Relaxed surfaces of SrMg2P2O8 (P-3)

Miller indices refer to the conventional cell with roughly a = 5.3 Å, c = 8.0 Å. A slab's termination, or an adsorbate's site, needn't be the most stable one. Unless it was free, the lattice is the bulk crystal's, which may come from another functional.

A (10-11) slab (6 Mg, 24 O, 6 P and 3 Sr atoms), relaxed in r2SCAN:
39
Lattice="5.2335 0 0 2.6168 9.0604 0 0 0 26.3327" pbc="T T F"
O 1.155 0.052 7.967
O 2.797 3.357 8.424
Mg 2.413 1.523 8.481
O 3.92 0.287 8.816
O 2.164 5.791 8.815
P 0.193 0.309 9.143
Sr 5.258 7.002 9.252
P 2.785 4.54 9.403
O 0.627 1.719 9.642
O 4.272 4.801 9.818
O 3.123 8.296 10.193
Mg 5.441 3.41 10.548
O 2.024 4.115 10.704
O 6.02 6.959 11.705
Mg 2.43 8.048 11.968
O 4.803 3.237 12.409
O 5.033 0.753 12.637
O 3.69 6.758 12.707
P 5.186 6.969 13.015
Sr 2.617 4.526 13.166
P 5.281 2.082 13.318
O 1.544 2.294 13.625
O 5.434 8.299 13.696
O 5.664 5.815 13.924
Mg 2.803 1.004 14.364
O 4.447 2.093 14.627
O 3.209 4.937 15.629
Mg 5.026 5.642 15.784
O 2.111 0.756 16.14
O 6.195 4.251 16.515
O 4.606 7.333 16.69
P 2.448 4.512 16.93
Sr 5.209 2.049 17.081
P 5.041 8.743 17.19
O 3.07 3.261 17.517
O 6.547 8.765 17.517
O 2.436 5.695 17.908
Mg 2.82 7.529 17.851
O 4.078 9 18.365
